Relaxed surfaces of SrSc2Pt3 (Pnma)

Miller indices refer to the conventional cell with roughly a = 7.0 Å, b = 4.3 Å, c = 16.5 Å. A slab's termination, or an adsorbate's site, needn't be the most stable one. Unless it was free, the lattice is the bulk crystal's, which may come from another functional.

A (102) slab (24 Pt, 16 Sc and 8 Sr atoms), relaxed in RPBE:
48
Lattice="4.4739 0 0 0 21.8162 0 0 0 26.6977" pbc="T T F"
Sr 1.118 9.99 7.643
Sr 3.355 21.55 7.966
Pt 1.118 1.534 9.014
Pt 1.118 7.487 9.313
Pt 3.355 11.469 9.279
Sc 1.118 18.458 9.505
Sc 1.118 13.094 9.668
Pt 3.355 5.646 9.793
Sc 3.355 2.934 10.105
Sc 3.355 8.632 10.325
Pt 1.118 15.949 10.29
Pt 3.355 19.688 10.442
Pt 1.118 10.581 10.763
Pt 3.355 14.164 10.823
Sc 1.118 21.612 10.988
Sc 1.118 5.526 11.268
Pt 1.118 2.622 11.713
Sc 3.355 17.024 11.665
Pt 1.118 18.593 12.146
Sc 3.355 11.728 12.185
Pt 3.355 0.993 12.317
Pt 3.355 6.886 12.503
Sr 1.118 14.563 13.044
Sr 1.118 8.918 13.196
Sr 3.355 3.971 13.502
Sr 3.355 20.143 13.653
Pt 1.118 6.004 14.194
Pt 1.118 11.897 14.38
Sc 1.118 1.162 14.513
Pt 3.355 16.113 14.551
Pt 3.355 10.268 14.985
Sc 1.118 17.682 15.033
Sc 3.355 7.364 15.429
Sc 3.355 13.094 15.71
Pt 3.355 2.309 15.935
Pt 1.118 20.542 15.875
Pt 1.118 15.018 16.256
Sc 1.118 4.257 16.373
Pt 3.355 18.757 16.407
Sc 1.118 9.956 16.593
Pt 1.118 7.244 16.905
Sc 3.355 21.612 17.03
Sc 3.355 16.248 17.192
Pt 1.118 1.42 17.418
Pt 3.355 5.403 17.385
Pt 3.355 11.356 17.684
Sr 1.118 13.156 18.732
Sr 3.355 2.9 19.055

A (102) slab with H added as an adsorbate (1 H, 48 Pt, 32 Sc and 16 Sr atoms), relaxed in RPBE with the first 66 atoms held:
97
Lattice="8.9479 0 0 0 21.8162 0 0 0 26.6977" pbc="T T F"
Sr 1.118 9.99 6.393
Sr 5.592 9.99 6.393
Sr 3.355 21.55 6.716
Sr 7.829 21.55 6.716
Pt 1.118 1.534 7.764
Pt 5.592 1.534 7.764
Pt 3.355 11.469 8.029
Pt 7.829 11.469 8.029
Pt 1.118 7.487 8.063
Pt 5.592 7.487 8.063
Sc 1.118 18.458 8.255
Sc 5.592 18.458 8.255
Sc 1.118 13.094 8.418
Sc 5.592 13.094 8.418
Pt 3.355 5.646 8.543
Pt 7.829 5.646 8.543
Sc 3.355 2.934 8.855
Sc 7.829 2.934 8.855
Pt 1.118 15.949 9.04
Pt 5.592 15.949 9.04
Sc 3.355 8.632 9.075
Sc 7.829 8.632 9.075
Pt 3.355 19.688 9.192
Pt 7.829 19.688 9.192
Pt 1.118 10.581 9.513
Pt 5.592 10.581 9.513
Pt 3.355 14.164 9.573
Pt 7.829 14.164 9.573
Sc 1.118 21.612 9.738
Sc 5.592 21.612 9.738
Sc 1.118 5.526 10.018
Sc 5.592 5.526 10.018
Sc 3.355 17.024 10.415
Sc 7.829 17.024 10.415
Pt 1.118 2.622 10.463
Pt 5.592 2.622 10.463
Sc 3.355 11.728 10.935
Sc 7.829 11.728 10.935
Pt 1.118 18.593 10.896
Pt 5.592 18.593 10.896
Pt 3.355 0.993 11.067
Pt 7.829 0.993 11.067
Pt 3.355 6.886 11.253
Pt 7.829 6.886 11.253
Sr 1.118 14.563 11.794
Sr 5.592 14.563 11.794
Sr 1.118 8.918 11.946
Sr 5.592 8.918 11.946
Sr 3.355 3.971 12.252
Sr 7.829 3.971 12.252
Sr 3.355 20.143 12.403
Sr 7.829 20.143 12.403
Pt 1.118 6.004 12.944
Pt 5.592 6.004 12.944
Pt 1.118 11.897 13.13
Pt 5.592 11.897 13.13
Sc 1.118 1.162 13.263
Sc 5.592 1.162 13.263
Pt 3.355 16.113 13.301
Pt 7.829 16.113 13.301
Pt 3.355 10.268 13.735
Pt 7.829 10.268 13.735
Sc 1.118 17.682 13.783
Sc 5.592 17.682 13.783
Sc 3.355 7.364 14.179
Sc 7.829 7.364 14.179
Sc 3.355 13.092 14.393
Sc 7.829 13.108 14.472
Pt 1.121 20.533 14.626
Pt 5.59 20.533 14.626
Pt 3.355 2.292 14.679
Pt 7.829 2.3 14.684
Pt 1.123 15.017 14.944
Pt 5.588 15.017 14.944
Sc 1.122 4.272 15.132
Sc 5.589 4.272 15.132
Pt 3.355 18.694 15.159
Pt 7.829 18.753 15.162
Sc 1.087 9.994 15.353
Sc 5.623 9.994 15.353
Pt 1.116 7.263 15.654
Pt 5.595 7.263 15.654
Sc 3.355 21.582 15.776
Sc 7.829 21.598 15.781
Sc 7.829 16.237 15.92
Pt 7.829 5.408 16.142
Sc 3.355 16.124 16.065
Pt 1.121 1.405 16.162
Pt 5.59 1.405 16.162
Pt 3.355 5.42 16.151
Pt 3.355 11.382 16.403
Pt 7.829 11.447 16.474
Sr 1.255 13.324 17.478
Sr 5.456 13.324 17.478
Sr 3.355 2.894 17.796
Sr 7.829 2.893 17.798
H 3.355 15.079 17.862

A (102) slab with H added as an adsorbate (1 H, 48 Pt, 32 Sc and 16 Sr atoms), relaxed in RPBE with the first 66 atoms held:
97
Lattice="8.9479 0 0 0 21.8162 0 0 0 26.6977" pbc="T T F"
Sr 1.118 9.99 6.393
Sr 5.592 9.99 6.393
Sr 3.355 21.55 6.716
Sr 7.829 21.55 6.716
Pt 1.118 1.534 7.764
Pt 5.592 1.534 7.764
Pt 3.355 11.469 8.029
Pt 7.829 11.469 8.029
Pt 1.118 7.487 8.063
Pt 5.592 7.487 8.063
Sc 1.118 18.458 8.255
Sc 5.592 18.458 8.255
Sc 1.118 13.094 8.418
Sc 5.592 13.094 8.418
Pt 3.355 5.646 8.543
Pt 7.829 5.646 8.543
Sc 3.355 2.934 8.855
Sc 7.829 2.934 8.855
Pt 1.118 15.949 9.04
Pt 5.592 15.949 9.04
Sc 3.355 8.632 9.075
Sc 7.829 8.632 9.075
Pt 3.355 19.688 9.192
Pt 7.829 19.688 9.192
Pt 1.118 10.581 9.513
Pt 5.592 10.581 9.513
Pt 3.355 14.164 9.573
Pt 7.829 14.164 9.573
Sc 1.118 21.612 9.738
Sc 5.592 21.612 9.738
Sc 1.118 5.526 10.018
Sc 5.592 5.526 10.018
Sc 3.355 17.024 10.415
Sc 7.829 17.024 10.415
Pt 1.118 2.622 10.463
Pt 5.592 2.622 10.463
Sc 3.355 11.728 10.935
Sc 7.829 11.728 10.935
Pt 1.118 18.593 10.896
Pt 5.592 18.593 10.896
Pt 3.355 0.993 11.067
Pt 7.829 0.993 11.067
Pt 3.355 6.886 11.253
Pt 7.829 6.886 11.253
Sr 1.118 14.563 11.794
Sr 5.592 14.563 11.794
Sr 1.118 8.918 11.946
Sr 5.592 8.918 11.946
Sr 3.355 3.971 12.252
Sr 7.829 3.971 12.252
Sr 3.355 20.143 12.403
Sr 7.829 20.143 12.403
Pt 1.118 6.004 12.944
Pt 5.592 6.004 12.944
Pt 1.118 11.897 13.13
Pt 5.592 11.897 13.13
Sc 1.118 1.162 13.263
Sc 5.592 1.162 13.263
Pt 3.355 16.113 13.301
Pt 7.829 16.113 13.301
Pt 3.355 10.268 13.735
Pt 7.829 10.268 13.735
Sc 1.118 17.682 13.783
Sc 5.592 17.682 13.783
Sc 3.355 7.364 14.179
Sc 7.829 7.364 14.179
Sc 3.355 13.102 14.46
Sc 7.829 13.102 14.46
Pt 1.113 20.529 14.619
Pt 5.59 20.545 14.637
Pt 7.872 2.286 14.661
Pt 3.237 2.33 14.762
Pt 1.117 15.023 15.01
Pt 5.593 15.024 15.011
Sc 1.084 4.278 15.135
Sc 5.601 4.273 15.12
Pt 3.354 18.76 15.154
Pt 7.826 18.769 15.156
Sc 1.117 9.963 15.344
Sc 5.592 9.963 15.345
Pt 1.117 7.249 15.66
Pt 5.59 7.251 15.662
Sc 3.346 21.62 15.766
Sc 7.826 21.619 15.807
Sc 3.355 16.25 15.943
Sc 7.83 16.253 15.943
Pt 5.582 1.461 16.092
Pt 3.356 5.395 16.117
Pt 7.821 5.45 16.184
Pt 1.141 1.389 16.312
Pt 3.355 11.361 16.434
Pt 7.829 11.361 16.434
H 0.201 0.667 17.516
Sr 1.118 13.159 17.482
Sr 5.592 13.159 17.481
Sr 3.377 2.928 17.824
Sr 7.784 2.909 17.791

A (102) slab with H added as an adsorbate (1 H, 48 Pt, 32 Sc and 16 Sr atoms), relaxed in RPBE with the first 66 atoms held:
97
Lattice="8.9479 0 0 0 21.8162 0 0 0 26.6977" pbc="T T F"
Sr 1.118 9.99 6.393
Sr 5.592 9.99 6.393
Sr 3.355 21.55 6.716
Sr 7.829 21.55 6.716
Pt 1.118 1.534 7.764
Pt 5.592 1.534 7.764
Pt 3.355 11.469 8.029
Pt 7.829 11.469 8.029
Pt 1.118 7.487 8.063
Pt 5.592 7.487 8.063
Sc 1.118 18.458 8.255
Sc 5.592 18.458 8.255
Sc 1.118 13.094 8.418
Sc 5.592 13.094 8.418
Pt 3.355 5.646 8.543
Pt 7.829 5.646 8.543
Sc 3.355 2.934 8.855
Sc 7.829 2.934 8.855
Pt 1.118 15.949 9.04
Pt 5.592 15.949 9.04
Sc 3.355 8.632 9.075
Sc 7.829 8.632 9.075
Pt 3.355 19.688 9.192
Pt 7.829 19.688 9.192
Pt 1.118 10.581 9.513
Pt 5.592 10.581 9.513
Pt 3.355 14.164 9.573
Pt 7.829 14.164 9.573
Sc 1.118 21.612 9.738
Sc 5.592 21.612 9.738
Sc 1.118 5.526 10.018
Sc 5.592 5.526 10.018
Sc 3.355 17.024 10.415
Sc 7.829 17.024 10.415
Pt 1.118 2.622 10.463
Pt 5.592 2.622 10.463
Sc 3.355 11.728 10.935
Sc 7.829 11.728 10.935
Pt 1.118 18.593 10.896
Pt 5.592 18.593 10.896
Pt 3.355 0.993 11.067
Pt 7.829 0.993 11.067
Pt 3.355 6.886 11.253
Pt 7.829 6.886 11.253
Sr 1.118 14.563 11.794
Sr 5.592 14.563 11.794
Sr 1.118 8.918 11.946
Sr 5.592 8.918 11.946
Sr 3.355 3.971 12.252
Sr 7.829 3.971 12.252
Sr 3.355 20.143 12.403
Sr 7.829 20.143 12.403
Pt 1.118 6.004 12.944
Pt 5.592 6.004 12.944
Pt 1.118 11.897 13.13
Pt 5.592 11.897 13.13
Sc 1.118 1.162 13.263
Sc 5.592 1.162 13.263
Pt 3.355 16.113 13.301
Pt 7.829 16.113 13.301
Pt 3.355 10.268 13.735
Pt 7.829 10.268 13.735
Sc 1.118 17.682 13.783
Sc 5.592 17.682 13.783
Sc 3.355 7.364 14.179
Sc 7.829 7.364 14.179
Sc 3.355 13.104 14.459
Sc 7.83 13.104 14.459
Pt 1.118 20.531 14.629
Pt 5.592 20.56 14.645
Pt 3.264 2.308 14.703
Pt 7.921 2.308 14.703
Pt 1.118 15.025 15.006
Pt 5.592 15.03 15.009
Sc 1.118 4.27 15.136
Sc 5.592 4.277 15.123
Pt 3.359 18.77 15.154
Pt 7.826 18.77 15.154
Sc 1.118 9.959 15.345
Sc 5.592 9.966 15.344
Pt 1.118 7.242 15.659
Pt 5.592 7.252 15.662
Sc 3.332 21.634 15.779
Sc 7.853 21.634 15.779
Sc 3.352 16.256 15.942
Sc 7.833 16.256 15.942
Pt 5.592 1.462 16.085
Pt 3.361 5.419 16.156
Pt 7.823 5.419 16.156
Pt 1.118 1.412 16.399
Pt 3.355 11.364 16.432
Pt 7.83 11.364 16.432
Sr 1.118 13.165 17.481
Sr 5.592 13.167 17.48
Sr 3.404 2.919 17.823
Sr 7.781 2.919 17.823
H 1.118 1.195 18.037

A (102) slab (48 Pt, 32 Sc and 16 Sr atoms), relaxed in RPBE with the first 66 atoms held:
96
Lattice="8.9479 0 0 0 21.8162 0 0 0 26.6977" pbc="T T F"
Sr 1.118 9.99 6.393
Sr 5.592 9.99 6.393
Sr 3.355 21.55 6.716
Sr 7.829 21.55 6.716
Pt 1.118 1.534 7.764
Pt 5.592 1.534 7.764
Pt 3.355 11.469 8.029
Pt 7.829 11.469 8.029
Pt 1.118 7.487 8.063
Pt 5.592 7.487 8.063
Sc 1.118 18.458 8.255
Sc 5.592 18.458 8.255
Sc 1.118 13.094 8.418
Sc 5.592 13.094 8.418
Pt 3.355 5.646 8.543
Pt 7.829 5.646 8.543
Sc 3.355 2.934 8.855
Sc 7.829 2.934 8.855
Pt 1.118 15.949 9.04
Pt 5.592 15.949 9.04
Sc 3.355 8.632 9.075
Sc 7.829 8.632 9.075
Pt 3.355 19.688 9.192
Pt 7.829 19.688 9.192
Pt 1.118 10.581 9.513
Pt 5.592 10.581 9.513
Pt 3.355 14.164 9.573
Pt 7.829 14.164 9.573
Sc 1.118 21.612 9.738
Sc 5.592 21.612 9.738
Sc 1.118 5.526 10.018
Sc 5.592 5.526 10.018
Sc 3.355 17.024 10.415
Sc 7.829 17.024 10.415
Pt 1.118 2.622 10.463
Pt 5.592 2.622 10.463
Sc 3.355 11.728 10.935
Sc 7.829 11.728 10.935
Pt 1.118 18.593 10.896
Pt 5.592 18.593 10.896
Pt 3.355 0.993 11.067
Pt 7.829 0.993 11.067
Pt 3.355 6.886 11.253
Pt 7.829 6.886 11.253
Sr 1.118 14.563 11.794
Sr 5.592 14.563 11.794
Sr 1.118 8.918 11.946
Sr 5.592 8.918 11.946
Sr 3.355 3.971 12.252
Sr 7.829 3.971 12.252
Sr 3.355 20.143 12.403
Sr 7.829 20.143 12.403
Pt 1.118 6.004 12.944
Pt 5.592 6.004 12.944
Pt 1.118 11.897 13.13
Pt 5.592 11.897 13.13
Sc 1.118 1.162 13.263
Sc 5.592 1.162 13.263
Pt 3.355 16.113 13.301
Pt 7.829 16.113 13.301
Pt 3.355 10.268 13.735
Pt 7.829 10.268 13.735
Sc 1.118 17.682 13.783
Sc 5.592 17.682 13.783
Sc 3.355 7.364 14.179
Sc 7.829 7.364 14.179
Sc 3.355 13.097 14.46
Sc 7.829 13.103 14.457
Pt 1.119 20.539 14.63
Pt 5.592 20.539 14.63
Pt 3.355 2.297 14.678
Pt 7.829 2.312 14.692
Pt 1.118 15.021 15.01
Pt 5.593 15.021 15.01
Sc 1.136 4.256 15.129
Sc 5.575 4.256 15.129
Pt 3.355 18.755 15.151
Pt 7.829 18.759 15.159
Sc 1.119 9.957 15.342
Sc 5.592 9.957 15.342
Pt 1.117 7.24 15.657
Pt 5.594 7.24 15.657
Sc 3.355 21.603 15.786
Sc 7.829 21.613 15.779
Sc 3.355 16.246 15.946
Sc 7.829 16.252 15.946
Pt 7.829 5.385 16.111
Pt 1.122 1.415 16.168
Pt 5.589 1.415 16.168
Pt 3.355 5.423 16.162
Pt 3.355 11.364 16.435
Pt 7.829 11.358 16.432
Sr 1.112 13.157 17.488
Sr 5.599 13.157 17.488
Sr 3.355 2.899 17.806
Sr 7.829 2.898 17.806
